Relaxed structures from a DFT study of the reaction Si-CH3 + HF → Si-F + CH4 of one molecule with one Si-CH3 bond in porous organosilicate glass (SiCOH) with two methyl groups to three Si (modelled as Si27C18O45H54)

They can include metastable forms, forms that only their symmetry keeps from distorting, and reference structures, such as a clean host or a free molecule. Many lattices were held, and may come from another functional. Learned potentials proposed many of the starting structures, and made any amorphous part.

A cell of the film with the gas or its products, at a minimum along the reaction's path (18 C, 1 F, 55 H, 45 O and 27 Si atoms), relaxed in r2SCAN+rVV10:
146
Lattice="13.2797 -0.2623 0.3669 -0.2554 13.3476 0.0317 0.3638 0.0324 12.6453" pbc="T T T"
Si 6.687 3.289 0.328
O 6.043 4.761 0.267
O 10.194 1.623 0.394
O 5.096 8.954 0.381
O 6.753 10.969 0.504
O 8.271 3.412 0.604
O 4.159 6.54 0.65
Si 3.737 8.099 0.596
O 3.189 0.258 0.764
Si 12.028 4.67 1.003
Si 7.482 12.292 1.044
Si 12.06 12.329 1.035
O 11.601 8.353 1.077
Si 9.58 2.785 1.323
H 3.159 3.268 1.445
O 5.988 2.482 1.541
H 1.496 2.69 1.52
O 10.685 3.925 1.542
O 6.647 -0.066 1.684
H 0.683 5.976 1.713
H 12.57 1.287 1.767
O 11.973 10.88 1.75
O 0.523 9.287 1.936
C 2.459 2.673 2.042
O 3.022 8.514 1.972
C 12.346 0.329 2.247
Si 3.083 0.961 2.211
Si 12.228 9.352 2.178
O 8.573 11.881 2.165
C 13.035 5.247 2.429
Si 6.036 1.187 2.501
H 11.366 0.418 2.727
O 9.184 2.153 2.749
H 0.022 4.678 2.722
Si 1.878 9.281 2.825
H 13.091 0.137 3.02
O 4.53 0.861 2.957
H 2.339 3.159 3.014
H 12.48 5.987 3.017
O 2.357 10.828 3.06
O 2.093 0.097 3.201
O 11.52 9.065 3.603
O 6.901 1.47 3.834
Si 8.57 11.833 3.8
H 6.131 11.681 4.028
Si 8.514 1.532 4.089
H 6.873 10.082 4.087
Si 1.954 12.024 4.078
O 9.043 0.01 4.304
H 1.459 1.187 4.281
H 1.352 7.369 4.257
O 9.833 10.964 4.287
C 1.626 8.415 4.429
C 6.986 11.12 4.417
O 0.455 11.774 4.626
H 8.903 8.006 4.809
Si 10.681 9.694 4.843
H 11.472 -0.132 4.966
F 1.204 1.793 4.977
H 2.539 8.427 5.034
H 0.823 8.884 5.007
H 4.201 12.164 5.037
H 8.542 3.586 5.415
C 3.183 12.198 5.432
C 8.905 2.563 5.549
H 6.933 11.14 5.51
C 9.592 8.401 5.562
H 9.988 2.603 5.704
H 10.188 7.565 5.941
H 3.055 13.154 5.945
O 11.7 10.245 5.989
C 11.598 13.113 6.015
H 12.445 0.654 6.218
H 3.066 11.396 6.168
Si 12.609 11.588 6.169
H 9.003 8.798 6.394
H 8.446 2.151 6.452
H 10.739 13.075 6.691
O 0.098 11.78 7.24
H 1.868 1.22 7.302
H 10.327 1.945 7.938
H 11.847 2.842 7.869
H 2.952 0.085 8.142
H 3.019 3.985 8.083
C 1.997 0.614 8.205
H 6.188 0.473 8.503
C 11.08 2.453 8.545
Si 0.332 12.806 8.484
H 7.041 2.022 8.59
H 4.473 4.857 8.576
H 0.387 4.679 8.672
C 3.457 4.591 8.883
H 1.098 9.08 8.876
O 12.484 0.026 9.008
H 10.593 3.298 9.041
H 2.877 5.515 8.963
H 2.3 7.786 9.046
H 2.059 1.281 9.072
H 2.802 9.482 9.095
C 6.77 1.127 9.16
H 7.697 0.613 9.438
C 2.014 8.783 9.398
Si 11.767 1.262 9.764
O 0.588 11.896 9.808
H 12.289 4.903 10.043
H 0.608 5.826 10.01
H 6.378 5.863 10.045
C 13.356 4.661 10.06
H 11.413 7.529 10.086
H 5.203 9.948 10.068
H 5.115 7.098 10.211
H 6.283 11.353 10.18
O 4.446 2.36 10.296
H 6.937 9.718 10.345
Si 3.478 3.651 10.47
O 10.523 0.652 10.628
C 6.08 10.355 10.582
Si 5.829 1.592 10.665
O 12.852 1.941 10.772
C 5.889 6.543 10.751
H 11.483 9.16 10.774
O 1.988 3.141 10.868
Si 0.404 3.527 10.857
C 11.242 8.114 10.995
H 6.639 7.26 11.099
O 2.775 12.517 11.134
H 10.177 8.063 11.241
Si 1.77 8.821 11.224
Si 1.292 11.862 11.255
O 5.42 0.264 11.514
O 6.779 2.551 11.578
O 4.056 4.553 11.695
O 0.575 7.816 11.668
O 1.385 10.32 11.721
O 3.136 8.358 11.961
Si 10.337 0.299 12.19
Si 5.2 5.601 12.181
Si 3.938 12.808 12.224
Si 12.261 7.497 12.394
Si 5.793 10.443 12.399
O 0.472 12.678 12.373
O 8.579 13.084 12.46
O 13.244 3.654 12.739
O 11.91 5.944 12.711
O 11.145 12.528 12.682
O 4.524 11.402 12.758

A cell of the film with the gas or its products, at a minimum along the reaction's path (18 C, 1 F, 55 H, 45 O and 27 Si atoms), relaxed in r2SCAN+rVV10:
146
Lattice="13.2797 -0.2623 0.3669 -0.2554 13.3476 0.0317 0.3638 0.0324 12.6453" pbc="T T T"
Si 6.655 3.271 0.248
O 10.145 1.58 0.411
O 8.243 3.396 0.504
O 3.442 0.446 0.6
O 4.164 6.489 0.586
O 5.008 8.965 0.626
Si 3.687 8.026 0.693
O 6.692 10.964 0.69
Si 11.975 4.676 0.973
Si 7.382 12.349 1.114
Si 12.051 12.331 1.06
O 11.608 8.351 1.156
Si 9.524 2.782 1.282
H 1.298 2.467 1.364
O 10.633 3.92 1.494
O 6.483 0.015 1.613
O 5.964 2.596 1.55
H 12.481 1.307 1.746
H 2.827 3.269 1.725
H 0.623 5.973 1.708
O 12.022 10.888 1.784
Si 3.017 0.878 2.097
C 2.14 2.484 2.061
O 2.904 8.214 2.081
O 0.511 9.278 2.059
C 12.336 0.348 2.253
Si 12.227 9.364 2.251
O 8.453 12.084 2.29
C 12.98 5.224 2.411
Si 5.955 1.277 2.471
O 9.082 2.209 2.721
H 11.376 0.396 2.778
O 1.945 13.051 2.877
H 13.133 0.207 2.986
O 4.425 1.042 2.973
H 13.259 4.378 3.047
H 12.416 5.941 3.018
Si 1.836 9.054 2.968
H 1.776 2.755 3.057
O 2.501 10.502 3.302
O 11.46 9.133 3.656
O 6.827 1.469 3.815
Si 8.554 11.998 3.917
Si 2.042 11.885 4.017
Si 8.433 1.646 4.096
H 1.047 7.137 4.282
H 6.896 10.223 4.285
O 9.857 11.132 4.291
H 6.141 11.816 4.257
O 9.042 0.174 4.43
H 4.034 1.813 4.427
C 1.443 8.131 4.51
C 7.016 11.261 4.61
O 0.537 11.686 4.59
H 11.673 -0.01 4.886
H 8.804 8.214 4.884
Si 10.646 9.834 4.875
H 4.241 12.354 5.011
H 2.336 8.006 5.13
H 0.691 8.672 5.096
F 3.645 2.261 5.172
H 8.304 3.779 5.273
C 3.21 12.314 5.369
C 8.723 2.793 5.492
C 9.503 8.608 5.627
H 9.794 2.91 5.681
H 7.006 11.284 5.704
H 2.975 13.286 5.81
C 12.103 -0.096 5.884
H 12.795 0.741 6.033
H 10.067 7.764 6.037
O 11.683 10.377 6.006
Si 12.709 11.637 6.126
H 3.151 11.556 6.158
H 8.254 2.417 6.406
H 8.925 9.052 6.443
H 11.291 0.005 6.609
O 0.161 11.824 7.215
H 1.874 1.275 7.344
H 11.659 2.817 7.888
H 10.188 1.839 7.955
H 3.046 3.761 8.001
H 2.939 0.13 8.176
C 1.982 0.655 8.241
H 6.118 0.755 8.264
H 4.459 4.691 8.491
Si 0.327 12.828 8.486
H 6.952 2.29 8.552
C 10.922 2.374 8.565
H 0.33 4.666 8.622
C 3.438 4.425 8.78
H 2.841 5.342 8.775
H 1.145 9.03 8.919
O 12.455 0.018 8.989
C 6.71 1.317 8.992
H 2.032 1.313 9.114
H 10.396 3.184 9.08
H 7.651 0.784 9.17
H 2.347 7.746 9.153
H 2.841 9.446 9.173
C 2.049 8.75 9.471
Si 11.691 1.214 9.767
O 0.564 11.908 9.807
H 6.23 5.919 9.881
C 13.299 4.655 10.008
H 12.234 4.905 9.989
H 0.559 5.818 9.954
H 4.97 7.14 10.142
H 11.423 7.65 10.136
H 5.341 9.734 10.218
H 6.367 11.178 10.325
O 4.372 2.277 10.358
Si 3.417 3.588 10.423
Si 5.803 1.541 10.572
C 5.769 6.573 10.63
H 7.059 9.578 10.624
O 10.493 0.556 10.661
O 12.764 1.948 10.748
O 1.914 3.117 10.824
Si 0.337 3.526 10.813
C 6.168 10.196 10.767
H 11.523 9.258 10.876
H 6.534 7.28 10.965
C 11.258 8.211 11.062
O 2.745 12.502 11.135
O 5.472 0.09 11.238
H 10.19 8.175 11.298
Si 1.759 8.827 11.289
Si 1.258 11.869 11.261
O 6.741 2.405 11.583
O 3.979 4.558 11.601
O 0.571 7.813 11.733
O 1.325 10.329 11.739
Si 5.148 5.588 12.059
O 3.12 8.412 12.061
Si 3.995 12.799 12.117
Si 10.287 0.241 12.229
Si 12.253 7.529 12.448
O 0.44 12.711 12.364
O 8.521 13.042 12.499
Si 5.764 10.396 12.552
O 13.188 3.673 12.692
O 6.397 4.769 12.699
O 11.861 5.974 12.713
O 4.501 11.407 12.757
O 11.095 12.482 12.753

A cell of the film with the gas or its products, at a minimum along the reaction's path (18 C, 1 F, 55 H, 45 O and 27 Si atoms), relaxed in r2SCAN+rVV10:
146
Lattice="13.2797 -0.2623 0.3669 -0.2554 13.3476 0.0317 0.3638 0.0324 12.6453" pbc="T T T"
Si 6.615 3.389 0.233
O 10.122 1.689 0.307
O 3.318 0.583 0.506
O 8.207 3.486 0.482
O 4.146 6.621 0.561
O 4.974 9.108 0.58
O 6.667 11.09 0.604
Si 3.665 8.158 0.661
Si 11.946 4.812 0.936
Si 7.4 12.455 1.022
Si 12.072 12.47 1.049
O 11.611 8.541 1.059
Si 9.51 2.87 1.215
H 1.34 2.657 1.409
O 10.614 4.016 1.414
O 6.555 0.183 1.492
O 5.905 2.723 1.526
H 12.49 1.466 1.662
H 0.554 6.129 1.714
H 2.902 3.398 1.761
O 12.047 11.05 1.821
Si 3.021 0.987 2.047
C 2.198 2.624 2.087
O 2.895 8.352 2.059
O 0.491 9.397 2.053
C 12.339 0.525 2.2
Si 12.212 9.498 2.208
O 8.448 12.158 2.213
Si 5.941 1.368 2.409
C 12.918 5.355 2.399
H 11.371 0.588 2.708
O 9.113 2.273 2.658
O 1.875 13.176 2.8
H 13.125 0.414 2.949
O 4.44 1.011 2.857
H 13.209 4.503 3.022
H 12.334 6.05 3.013
Si 1.82 9.17 2.953
H 1.857 2.878 3.095
O 2.476 10.629 3.297
O 11.401 9.21 3.578
O 6.829 1.575 3.742
Si 8.495 12.074 3.843
Si 1.964 12.021 3.918
Si 8.433 1.723 4.024
H 6.728 10.39 4.09
H 1.014 7.259 4.25
O 9.769 11.176 4.252
H 6.069 12.019 4.298
O 9.02 0.242 4.361
C 1.441 8.238 4.49
C 6.93 11.378 4.518
O 0.526 11.822 4.595
H 11.607 0.041 4.833
H 8.789 8.232 4.847
Si 10.592 9.893 4.81
F 3 12.479 5.034
H 2.345 8.08 5.086
H 0.716 8.784 5.103
H 8.353 3.861 5.203
C 8.746 2.864 5.422
H 4.309 10.076 5.544
H 9.819 2.954 5.615
C 9.486 8.646 5.581
H 6.983 11.268 5.607
C 12.02 -0.033 5.84
O 11.654 10.441 5.917
H 12.691 0.818 6.003
H 10.071 7.818 5.994
Si 12.645 11.716 6.097
H 8.266 2.499 6.335
H 8.905 9.086 6.397
H 11.191 0.055 6.547
C 4.022 10.013 6.594
H 2.937 10.108 6.678
H 4.338 9.055 7.011
H 4.496 10.83 7.143
H 1.995 1.17 7.155
O 0.051 11.871 7.201
H 10.184 1.984 7.941
H 11.617 3.019 7.89
H 2.723 13.254 7.934
H 2.986 3.982 7.975
C 2.112 0.558 8.056
H 6.159 0.878 8.226
H 4.431 4.879 8.447
Si 0.343 12.914 8.419
H 7.002 2.406 8.539
C 10.905 2.526 8.559
H 0.306 4.807 8.575
C 3.413 4.622 8.755
H 2.829 5.546 8.787
O 12.566 0.254 8.884
H 2.335 1.218 8.901
H 1.153 9.127 8.866
C 6.73 1.437 8.973
H 10.356 3.3 9.106
H 2.383 7.874 9.114
H 7.658 0.893 9.183
H 2.833 9.583 9.152
C 2.053 8.868 9.434
Si 11.731 1.359 9.718
O 0.495 12.043 9.783
H 0.546 5.969 9.896
H 6.209 6.063 9.853
C 13.288 4.801 9.963
H 12.221 5.047 9.955
H 4.967 7.296 10.14
H 11.379 7.719 10.077
H 5.218 9.873 10.177
H 6.246 11.317 10.247
O 4.363 2.432 10.256
Si 3.412 3.74 10.378
Si 5.778 1.678 10.525
H 6.948 9.718 10.53
O 10.571 0.604 10.584
C 5.763 6.713 10.614
O 12.754 2.105 10.739
C 6.062 10.336 10.699
O 1.911 3.262 10.771
Si 0.339 3.682 10.778
H 11.533 9.349 10.755
H 6.54 7.407 10.949
C 11.24 8.318 10.982
O 2.724 12.576 11.052
O 5.415 0.235 11.188
H 10.175 8.321 11.231
Si 1.732 8.935 11.245
Si 1.228 11.975 11.218
O 6.691 2.543 11.555
O 3.984 4.682 11.571
O 0.549 7.908 11.67
O 1.27 10.431 11.689
Si 5.144 5.721 12.039
O 3.082 8.532 12.04
Si 3.941 12.931 12.06
Si 10.319 0.325 12.153
Si 12.23 7.661 12.384
O 0.459 12.824 12.351
O 8.563 13.095 12.394
Si 5.716 10.54 12.497
O 13.208 3.852 12.655
O 6.389 4.904 12.686
O 11.817 6.122 12.698
O 4.468 11.563 12.74
O 11.123 12.59 12.733

A cell of the film after the reaction, with the volatile product taken out (17 C, 1 F, 51 H, 45 O and 27 Si atoms), relaxed in r2SCAN+rVV10:
141
Lattice="13.2797 -0.2623 0.3669 -0.2554 13.3476 0.0317 0.3638 0.0324 12.6453" pbc="T T T"
Si 6.621 3.401 0.234
O 10.113 1.692 0.32
O 8.211 3.504 0.491
O 4.129 6.617 0.528
O 3.288 0.569 0.561
Si 3.657 8.156 0.623
O 4.971 9.099 0.57
O 6.655 11.094 0.633
Si 11.97 4.813 0.91
O 11.595 8.529 1.037
Si 7.39 12.461 1.042
Si 12.059 12.468 1.045
Si 9.519 2.889 1.218
H 1.341 2.661 1.445
O 10.632 4.029 1.392
O 6.546 0.19 1.509
O 5.903 2.731 1.521
H 12.487 1.458 1.668
H 0.583 6.127 1.682
H 2.897 3.404 1.818
O 12.024 11.04 1.802
O 2.859 8.342 2.005
O 0.455 9.38 2.046
Si 3.019 0.995 2.102
C 2.19 2.629 2.134
C 12.335 0.516 2.204
Si 12.182 9.489 2.193
O 8.439 12.167 2.233
Si 5.946 1.386 2.418
C 12.942 5.364 2.37
H 11.37 0.582 2.718
O 9.137 2.316 2.672
H 13.126 0.399 2.948
O 4.45 1.034 2.888
Si 1.8 9.157 2.919
O 1.888 13.192 2.884
H 13.224 4.516 3.002
H 12.363 6.068 2.976
H 1.836 2.882 3.138
O 2.458 10.617 3.25
O 11.36 9.212 3.558
O 6.849 1.605 3.738
Si 1.972 11.984 3.943
Si 8.495 12.105 3.864
Si 8.45 1.756 4.03
H 1.099 7.221 4.247
H 6.704 10.451 4.193
O 9.758 11.193 4.276
H 6.071 12.098 4.316
O 9.045 0.277 4.362
C 1.45 8.233 4.469
C 6.922 11.456 4.569
O 0.534 11.775 4.617
H 11.635 0.024 4.818
H 8.72 8.288 4.846
Si 10.572 9.892 4.807
H 0.675 8.744 5.05
H 2.348 8.156 5.09
F 3.024 12.359 5.076
H 8.354 3.889 5.217
C 8.751 2.893 5.434
H 9.823 2.989 5.63
C 9.459 8.646 5.569
H 6.976 11.406 5.662
C 12.034 -0.054 5.83
H 10.032 7.782 5.921
O 11.647 10.416 5.914
H 12.713 0.789 6
Si 12.642 11.687 6.103
H 8.27 2.524 6.344
H 8.924 9.067 6.426
H 11.197 0.044 6.527
H 1.919 1.207 7.144
O 0.031 11.853 7.216
H 10.193 1.975 7.922
H 11.618 3.022 7.896
H 2.685 13.304 7.893
C 2.064 0.588 8.037
H 2.995 3.975 7.961
H 6.193 0.713 8.319
H 4.455 4.846 8.433
Si 0.32 12.913 8.418
H 7.041 2.256 8.53
C 10.899 2.522 8.553
H 0.345 4.79 8.559
C 3.434 4.603 8.743
H 2.865 5.536 8.784
O 12.525 0.228 8.891
H 2.289 1.245 8.884
H 1.107 9.183 8.854
C 6.761 1.322 9.028
H 10.334 3.289 9.092
H 2.32 7.905 9.057
H 2.803 9.607 9.096
H 7.683 0.79 9.287
C 2.018 8.902 9.394
Si 11.713 1.355 9.719
O 0.508 12.057 9.786
C 13.313 4.783 9.944
H 12.246 5.026 9.922
H 0.566 5.951 9.884
H 6.267 6.049 9.865
H 11.438 7.728 10.039
H 4.967 7.239 10.083
O 4.386 2.408 10.24
H 5.217 9.923 10.187
H 6.256 11.36 10.28
Si 3.43 3.715 10.362
H 6.944 9.752 10.542
O 10.544 0.623 10.592
Si 5.794 1.656 10.552
C 5.769 6.697 10.594
O 12.757 2.093 10.727
H 11.537 9.354 10.739
C 6.062 10.375 10.716
O 1.927 3.236 10.75
Si 0.355 3.664 10.761
H 6.505 7.428 10.941
C 11.265 8.313 10.948
O 2.728 12.596 11.076
H 10.195 8.287 11.173
Si 1.739 8.952 11.214
Si 1.233 11.989 11.223
O 5.419 0.244 11.27
O 6.705 2.558 11.552
O 3.999 4.655 11.559
O 0.564 7.922 11.656
O 1.285 10.441 11.685
Si 5.144 5.711 12.021
O 3.104 8.54 11.981
Si 3.929 12.933 12.11
Si 10.303 0.333 12.161
Si 12.243 7.661 12.36
O 0.453 12.825 12.356
O 8.55 13.098 12.41
Si 5.709 10.548 12.516
O 13.229 3.842 12.638
O 6.393 4.915 12.688
O 11.843 6.116 12.662
O 11.115 12.598 12.725
O 4.45 11.555 12.773

A cell of the film after the reaction, with the volatile product taken out (17 C, 1 F, 51 H, 45 O and 27 Si atoms), relaxed in r2SCAN+rVV10:
141
Lattice="13.2797 -0.2623 0.3669 -0.2554 13.3476 0.0317 0.3638 0.0324 12.6453" pbc="T T T"
O 4.039 11.593 0.213
Si 6.572 3.476 0.345
O 10.053 1.755 0.431
O 3.262 0.648 0.635
O 8.162 3.578 0.599
O 4.089 6.69 0.631
Si 3.607 8.225 0.734
O 4.918 9.176 0.698
O 6.6 11.173 0.754
Si 11.922 4.87 1.009
O 11.544 8.594 1.117
Si 7.337 12.547 1.138
Si 12.004 12.536 1.116
Si 9.466 2.956 1.328
H 1.274 2.708 1.518
O 10.585 4.09 1.501
O 6.496 0.283 1.598
O 5.856 2.825 1.644
H 12.433 1.523 1.757
H 0.539 6.185 1.776
H 2.822 3.47 1.887
O 11.964 11.107 1.871
O 2.798 8.398 2.111
O 0.401 9.459 2.132
Si 2.97 1.062 2.175
C 2.124 2.688 2.206
C 12.282 0.576 2.283
Si 12.126 9.559 2.27
O 8.395 12.27 2.327
Si 5.892 1.467 2.522
C 12.9 5.42 2.465
H 11.32 0.637 2.802
O 9.078 2.385 2.783
O 1.843 13.248 2.942
H 13.076 0.451 3.023
O 4.393 1.112 2.978
Si 1.738 9.224 3.015
H 13.184 4.573 3.097
H 12.319 6.124 3.072
H 1.769 2.939 3.21
O 2.408 10.679 3.348
O 11.298 9.284 3.632
O 6.789 1.667 3.849
Si 1.922 12.055 4.019
Si 8.438 12.18 3.957
Si 8.39 1.824 4.141
H 6.644 10.522 4.213
H 0.98 7.306 4.337
O 9.698 11.262 4.365
H 6.009 12.163 4.383
O 8.984 0.345 4.477
C 1.369 8.304 4.561
C 6.857 11.513 4.627
O 0.485 11.86 4.698
H 11.584 0.104 4.908
H 8.676 8.347 4.937
Si 10.519 9.962 4.887
F 2.971 12.45 5.147
H 2.268 8.189 5.174
H 0.618 8.837 5.154
H 8.272 3.956 5.325
C 8.685 2.967 5.542
H 9.756 3.079 5.733
C 9.415 8.712 5.657
H 6.895 11.425 5.718
C 11.979 0.017 5.92
H 9.996 7.853 6.007
O 11.602 10.485 5.986
H 12.657 0.86 6.1
Si 12.591 11.759 6.184
H 8.213 2.591 6.454
H 8.881 9.131 6.515
H 11.141 0.107 6.616
H 1.829 1.288 7.224
O 13.257 11.656 7.664
H 2.871 0.05 7.93
H 11.61 3.047 7.949
H 10.147 2.057 8.01
C 1.988 0.67 8.114
H 2.961 4.028 8.059
H 6.178 0.862 8.389
H 4.415 4.909 8.534
Si 0.26 12.974 8.505
C 10.878 2.592 8.623
H 6.986 2.417 8.657
H 0.287 4.851 8.655
C 3.392 4.664 8.84
H 2.819 5.595 8.869
H 1.086 9.233 8.945
O 12.455 0.269 8.999
H 2.212 1.327 8.961
C 6.728 1.46 9.122
H 10.347 3.393 9.147
H 2.289 7.95 9.172
H 2.783 9.649 9.199
H 7.664 0.943 9.365
C 1.991 8.952 9.496
Si 11.662 1.423 9.808
H 6.193 6.119 9.947
O 0.473 12.109 9.864
C 13.264 4.848 10.042
H 12.198 5.099 10.027
H 0.526 6.012 9.978
H 11.393 7.76 10.125
H 4.924 7.333 10.194
H 5.201 9.957 10.301
O 4.338 2.48 10.352
H 6.233 11.398 10.389
Si 3.381 3.786 10.464
O 10.474 0.725 10.684
Si 5.751 1.732 10.652
C 5.721 6.771 10.69
H 6.924 9.797 10.681
O 12.715 2.153 10.812
H 11.493 9.393 10.807
C 6.037 10.418 10.836
O 1.879 3.306 10.851
Si 0.305 3.726 10.856
H 6.478 7.483 11.03
C 11.221 8.355 11.028
O 2.681 12.665 11.162
O 5.379 0.302 11.334
H 10.15 8.332 11.253
Si 1.696 9.015 11.313
Si 1.189 12.052 11.306
O 6.649 2.615 11.678
O 3.947 4.734 11.657
O 0.52 7.984 11.751
O 1.239 10.506 11.774
Si 5.097 5.786 12.118
O 3.058 8.611 12.09
Si 10.243 0.41 12.25
Si 3.889 13.002 12.186
Si 12.198 7.717 12.447
O 0.399 12.892 12.429
O 8.492 13.167 12.496
Si 5.663 10.615 12.629
O 13.172 3.893 12.734
O 6.348 4.989 12.779
O 11.8 6.173 12.759
O 11.062 12.672 12.793

A cell of the film after the gas was taken out (18 C, 54 H, 45 O and 27 Si atoms), relaxed in r2SCAN+rVV10:
144
Lattice="13.2797 -0.2623 0.3669 -0.2554 13.3476 0.0317 0.3638 0.0324 12.6453" pbc="T T T"
Si 6.669 3.271 0.29
O 10.146 1.547 0.421
O 8.26 3.377 0.535
O 3.377 0.433 0.553
O 4.188 6.483 0.612
O 5.051 8.961 0.629
Si 3.728 8.028 0.704
O 6.718 10.967 0.722
Si 12.008 4.653 0.963
Si 12.09 12.318 1.027
Si 7.447 12.351 1.084
O 11.689 8.314 1.159
Si 9.549 2.759 1.295
H 1.384 2.51 1.402
O 10.669 3.892 1.477
O 6.598 0.074 1.554
O 5.968 2.622 1.598
H 12.532 1.291 1.717
H 0.639 5.976 1.703
O 12.015 10.872 1.745
H 2.932 3.262 1.792
Si 3.058 0.848 2.088
C 2.225 2.483 2.1
O 2.942 8.235 2.088
O 0.566 9.338 2.059
C 12.371 0.333 2.221
Si 12.271 9.364 2.237
O 8.535 12.096 2.251
C 13.005 5.209 2.404
Si 5.983 1.26 2.468
H 11.407 0.39 2.737
O 9.133 2.206 2.749
H 0.018 4.627 2.668
O 4.477 0.911 2.905
O 1.935 13.038 2.851
H 13.162 0.182 2.959
H 12.429 5.914 3.014
Si 1.877 9.076 2.978
H 1.857 2.735 3.1
O 2.56 10.506 3.352
O 11.503 9.125 3.641
O 6.859 1.443 3.813
Si 8.59 11.981 3.879
Si 2.064 11.904 4.015
Si 8.46 1.62 4.103
H 1.054 7.143 4.245
H 6.914 10.208 4.165
H 6.163 11.804 4.156
O 9.879 11.104 4.278
O 9.072 0.146 4.426
C 1.455 8.129 4.497
C 7.029 11.239 4.516
O 0.561 11.677 4.588
H 11.7 -0.024 4.868
H 8.846 8.18 4.853
Si 10.676 9.812 4.859
H 4.25 12.415 5.015
H 2.339 7.985 5.126
H 0.7 8.665 5.084
H 8.316 3.736 5.311
C 3.214 12.411 5.359
C 8.741 2.749 5.516
C 9.54 8.574 5.602
H 6.995 11.236 5.61
H 3.239 0.071 5.683
H 9.811 2.872 5.706
C 12.113 -0.116 5.873
H 12.795 0.726 6.041
H 10.107 7.731 6.01
O 11.706 10.358 5.996
Si 12.726 11.622 6.117
H 3.129 11.722 6.206
H 8.275 2.358 6.425
H 8.956 9.012 6.417
H 11.288 -0.024 6.584
O 0.177 11.814 7.207
H 1.851 1.288 7.383
H 10.26 1.867 7.918
H 11.749 2.817 7.853
H 3.049 3.833 8.029
H 2.952 0.12 8.141
C 1.996 0.638 8.253
H 6.259 0.674 8.329
C 11 2.394 8.529
H 4.498 4.723 8.505
Si 0.34 12.806 8.486
H 7.037 2.247 8.585
H 0.384 4.671 8.619
C 3.477 4.471 8.81
H 2.898 5.398 8.841
H 1.209 8.96 8.904
O 12.475 0.006 8.982
H 10.485 3.218 9.033
H 2.068 1.268 9.145
C 6.806 1.284 9.054
H 2.436 7.703 9.156
H 2.895 9.412 9.169
H 7.755 0.787 9.284
C 2.114 8.703 9.465
Si 11.734 1.227 9.746
O 0.573 11.878 9.798
H 6.26 5.943 9.908
C 13.351 4.653 10.006
H 12.284 4.9 9.985
H 0.605 5.816 9.959
H 11.497 7.652 10.13
H 4.968 7.13 10.167
H 5.378 9.802 10.218
O 4.425 2.283 10.315
Si 3.469 3.589 10.433
H 6.446 11.213 10.368
O 10.517 0.603 10.634
Si 5.84 1.532 10.595
H 7.085 9.587 10.642
O 12.819 1.942 10.727
C 5.78 6.583 10.655
O 1.965 3.111 10.818
Si 0.388 3.519 10.806
C 6.211 10.229 10.786
H 11.629 9.253 10.877
H 6.523 7.311 10.992
C 11.34 8.211 11.057
O 2.785 12.429 11.095
O 5.477 0.085 11.248
Si 1.288 11.824 11.243
H 10.271 8.197 11.29
Si 1.806 8.787 11.28
O 6.741 2.401 11.631
O 4.031 4.534 11.629
O 0.635 7.754 11.728
O 1.331 10.28 11.712
Si 5.183 5.586 12.086
O 3.169 8.408 12.065
Si 3.997 12.779 12.111
Si 10.326 0.233 12.192
Si 12.316 7.5 12.443
O 0.5 12.674 12.359
O 8.579 12.978 12.432
Si 5.797 10.405 12.572
O 13.233 3.657 12.685
O 6.442 4.783 12.723
O 11.896 5.951 12.699
O 11.165 12.49 12.681
O 4.527 11.408 12.782
